Relaxed surfaces of Ag2HgGeSeS3 (Pmn21)

Miller indices refer to the conventional cell with roughly a = 8.2 Å, b = 7.0 Å, c = 6.7 Å. A slab's termination, or an adsorbate's site, needn't be the most stable one. Unless it was free, the lattice is the bulk crystal's, which may come from another functional.

A (110) slab (8 Ag, 4 Ge, 4 Hg, 12 S and 4 Se atoms), relaxed in r2SCAN with the first 12 atoms held:
32
Lattice="6.815 0 0 0 10.605 0 0 0 23.7961" pbc="T T F"
S 4.204 7.67 10.038
Ag 6.695 7.4 10.281
S 0.797 3.162 10.911
S 4.3 0.571 11.205
Ag 3.288 2.896 11.157
Hg 0.095 0.673 11.317
Hg 3.502 7.035 12.48
Ag 6.695 4.811 12.639
S 0.893 7.136 12.591
S 4.204 4.545 12.885
Ag 3.288 0.307 13.515
S 0.797 0.038 13.758
S 0.771 2.524 7.18
S 4.14 10.279 7.608
Hg 3.097 1.945 7.827
Ag 6.417 0.477 7.868
S 0.539 5.888 8.357
Ge 0.055 3.824 8.861
Se 4.466 3.902 8.851
Ag 2.854 5.968 8.92
Se 1.128 9.664 9.525
Ge 3.498 9.754 9.685
Ge 0.09 8.558 14.111
Se 4.535 8.648 14.271
Ag 6.262 1.739 14.876
Se 1.059 3.806 14.946
Ge 3.463 3.883 14.935
S 3.947 1.819 15.439
Ag 3.01 7.231 15.928
Hg 6.504 5.762 15.969
S 0.733 8.033 16.189
S 4.179 5.183 16.616
